Relaxed point defects in PSbAl2 (I-42d)

Each is one defect in a periodic cell, named by the atoms that it adds and removes. Nearby atoms may have rearranged, and its site needn't be the most stable one. Unless it was free, the lattice is the bulk crystal's, which may come from another functional.

Zn in place of one Al atom (Al23P12Sb12Zn, charge +1), relaxed in r2SCAN+rVV10:
48
Lattice="2.9071 -8.7214 -5.7702 2.9071 8.7214 -5.7702 8.7214 -2.9071 5.7702" pbc="T T T"
P 5.795 -2.931 -8.634
P 5.804 2.885 -8.6
Al 7.249 -1.636 -7.255
Al 4.357 -4.16 -7.189
Al 4.336 1.702 -7.194
P 8.735 -2.882 -5.799
Sb 5.807 -0.003 -5.766
Sb 11.625 -0.027 -5.782
P 2.909 8.7 -5.76
Sb 5.826 -5.902 -5.701
P 2.917 -2.925 -5.741
Zn 4.019 -7.223 -4.369
Al 13.296 -4.364 -4.351
Al 7.491 -4.345 -4.368
Al 4.137 -1.454 -4.316
Al 9.948 -1.453 -4.332
Al 7.494 1.452 -4.337
Al 4.127 4.374 -4.335
Sb 5.866 -8.668 -2.899
P 8.741 -5.8 -2.891
Sb 5.826 -2.913 -2.881
Sb 11.647 -2.905 -2.874
P 2.906 -0.004 -2.883
P 8.721 -0.006 -2.891
Sb 5.818 2.914 -2.899
Sb 11.624 2.902 -2.882
Al 10.181 -10.432 -1.453
Al 7.274 -6.986 -1.453
Al 1.439 -1.221 -1.457
Al 7.281 -1.236 -1.458
Al 4.367 1.234 -1.459
Al 10.169 1.223 -1.453
Al 7.259 4.593 -1.469
Al 4.35 -4.582 -1.448
Al 10.198 -4.587 -1.446
P 5.814 -5.806 0.004
Sb 2.897 -2.899 -0.004
Sb 8.731 -2.915 -0.002
P 5.84 0.001 -0.015
P 11.604 0.009 0.02
Sb 8.712 2.905 -0.009
Al 10.407 -7.299 1.445
Al 7.047 -4.357 1.422
Al 10.396 -1.461 1.443
Al 4.59 -1.441 1.398
Al 7.048 1.458 1.431
P 5.807 -2.91 2.871
Sb 8.727 -0.011 2.905

Zn in place of one Al atom (Al23P12Sb12Zn, atomic moments summing to 0.5 μB), relaxed in r2SCAN+rVV10:
48
Lattice="2.9071 -8.7214 -5.7702 2.9071 8.7214 -5.7702 8.7214 -2.9071 5.7702" pbc="T T T"
P 5.795 -2.917 -8.646
P 5.798 2.902 -8.624
Al 4.364 -4.153 -7.188
Al 7.253 -1.644 -7.245
Al 4.343 1.707 -7.204
P 2.909 -2.915 -5.755
P 8.726 -2.881 -5.793
Sb 5.802 0.006 -5.777
Sb 11.621 -0.013 -5.785
Sb 5.817 -5.873 -5.722
Zn 4.038 -7.229 -4.352
Al 7.485 -4.345 -4.36
Al 13.299 -4.354 -4.347
Al 4.136 -1.451 -4.319
Al 9.948 -1.449 -4.327
Al 7.485 1.458 -4.334
Al 4.128 4.375 -4.331
Sb 5.841 -8.674 -2.905
P 8.728 -5.797 -2.893
Sb 5.816 -2.911 -2.882
Sb 11.637 -2.902 -2.881
P 2.901 0.001 -2.888
P 8.715 0.003 -2.892
Sb 5.81 2.915 -2.893
Sb 11.62 2.909 -2.887
Al 7.271 -1.23 -1.452
Al 7.26 4.594 -1.456
Al 10.177 -10.426 -1.441
Al 7.266 -7.003 -1.449
Al 4.337 -4.583 -1.447
Al 10.186 -4.584 -1.444
Al 1.432 -1.215 -1.448
Al 4.357 1.236 -1.447
Al 10.166 1.231 -1.446
P 5.804 -5.804 0
Sb 2.894 -2.895 -0.009
Sb 8.722 -2.909 -0.007
P 5.827 0.003 -0.01
P 11.607 0.01 0.013
Sb 8.709 2.909 -0.007
P 11.626 5.802 0.003
Al 7.039 -4.356 1.432
Al 10.39 -1.452 1.446
Al 4.581 -1.44 1.419
Al 7.042 1.458 1.442
Al 10.4 -7.284 1.451
P 5.803 -2.904 2.874
Sb 8.721 -0.004 2.901

Zn in place of one Al atom (Al63P32Sb32Zn, charge -1), relaxed in r2SCAN+rVV10:
128
Lattice="0 -11.6286 -11.5403 -11.6286 0 -11.5403 11.6286 0 -11.5403" pbc="T T T"
Sb -2.894 -11.626 -31.739
P 0.003 -8.721 -31.723
Al -1.445 -9.922 -30.304
Al -4.136 -10.17 -27.405
Al 1.679 -10.18 -27.421
Al -1.68 -7.261 -27.413
P -8.724 -11.625 -25.954
Sb -5.815 -8.724 -25.964
Sb 0 -8.723 -25.971
Al -7.286 -10.374 -24.5
Al -1.452 -10.398 -24.525
Al 4.367 -10.4 -24.527
Al -4.367 -7.041 -24.525
Al 1.45 -7.042 -24.528
Al -1.454 -4.581 -24.525
Sb -2.908 -8.72 -23.08
Sb 2.909 -8.72 -23.082
P -5.811 -5.811 -23.077
P 0 -5.812 -23.08
Sb -2.909 -2.909 -23.074
Sb -8.748 -8.743 -23.043
Al -7.055 -7.289 -21.666
Al -1.21 -1.441 -21.663
Zn -10.446 -10.17 -21.636
Al -4.597 -10.17 -21.639
Al 1.23 -10.172 -21.638
Al 7.054 -10.172 -21.639
Al -1.229 -7.267 -21.639
Al 4.59 -7.268 -21.638
Al -4.587 -4.358 -21.639
Al 1.228 -4.346 -21.644
Sb -8.749 -11.604 -20.234
P -5.819 -8.718 -20.193
P 0.001 -8.719 -20.192
P 5.817 -8.721 -20.194
Sb -8.717 -5.823 -20.196
Sb -2.908 -5.813 -20.192
Sb 2.906 -5.81 -20.201
P -5.811 -2.906 -20.189
P 0.003 -2.898 -20.196
Al -7.291 -9.971 -18.777
Al -1.458 -9.951 -18.753
Al 4.362 -9.948 -18.75
Al -10.193 -7.504 -18.762
Al -4.361 -7.498 -18.754
Al 1.459 -7.488 -18.752
Al 7.276 -7.488 -18.755
Al -7.275 -4.139 -18.756
Al -1.448 -4.128 -18.758
Al 4.359 -4.129 -18.755
Al -4.348 -1.67 -18.759
Al 1.486 -1.66 -18.777
Sb -5.816 -11.623 -17.316
Sb 0 -11.626 -17.308
P -8.721 -8.722 -17.315
P -2.905 -8.72 -17.305
P 2.908 -8.72 -17.306
P 8.718 -8.72 -17.304
Sb -5.813 -5.813 -17.309
Sb 0 -5.811 -17.309
Sb 5.812 -5.814 -17.313
P -8.719 -2.905 -17.304
P -2.904 -2.905 -17.309
P 2.906 -2.907 -17.309
P 8.719 -2.907 -17.31
Sb -5.812 -0.001 -17.307
Sb 0.002 0.001 -17.326
Al -4.137 -10.184 -15.872
Al 1.678 -10.173 -15.857
Al -7.497 -7.271 -15.874
Al -1.669 -7.271 -15.86
Al 4.138 -7.263 -15.864
Al -9.954 -4.363 -15.869
Al -4.131 -4.363 -15.868
Al 1.686 -4.362 -15.869
Al 7.491 -4.363 -15.87
Al 4.137 -1.45 -15.875
Al -7.499 -1.442 -15.861
Al -1.67 -1.444 -15.875
Sb -5.811 -8.719 -14.429
Sb 0.002 -8.722 -14.41
P -8.719 -5.814 -14.425
P -2.904 -5.815 -14.421
P 2.907 -5.811 -14.423
P 8.72 -5.813 -14.424
Sb -5.814 -2.906 -14.428
Sb -0.001 -2.909 -14.428
Sb 5.812 -2.905 -14.428
P -2.906 0 -14.425
P 2.908 0.001 -14.426
P 8.717 0 -14.427
Al -1.438 -10.429 -12.973
Al -4.353 -7.05 -12.975
Al 1.482 -7.061 -12.96
Al -7.27 -4.58 -12.979
Al -1.442 -4.593 -12.977
Al 4.366 -4.589 -12.984
Al -10.202 -1.215 -12.974
Al -4.368 -1.222 -12.981
Al 1.454 -1.232 -12.985
Al 7.269 -1.232 -12.983
Sb -2.892 -8.725 -11.539
P -5.812 -5.813 -11.541
P 0.005 -5.823 -11.534
Sb -8.719 -2.895 -11.542
Sb -2.907 -2.907 -11.545
Sb 2.908 -2.909 -11.537
P -5.821 0.001 -11.538
P 0.001 -0.001 -11.538
P 5.817 0.001 -11.538
Al -1.206 -7.289 -10.075
Al -4.586 -4.356 -10.095
Al 1.23 -4.369 -10.093
Al -1.229 -1.459 -10.098
Al 4.59 -1.457 -10.098
Al -7.058 -1.435 -10.072
Sb -2.908 -5.814 -8.667
P -5.813 -2.907 -8.657
P 0.001 -2.909 -8.651
Sb -2.909 0.001 -8.659
Sb 2.908 0 -8.654
Al -1.461 -4.141 -7.214
Al -4.363 -1.679 -7.214
Al 1.455 -1.679 -7.209
Sb 0.003 -5.81 -5.769
Al -1.682 -1.454 -4.326
Sb 0.001 -2.91 -2.889
P 0.001 0 -0.003
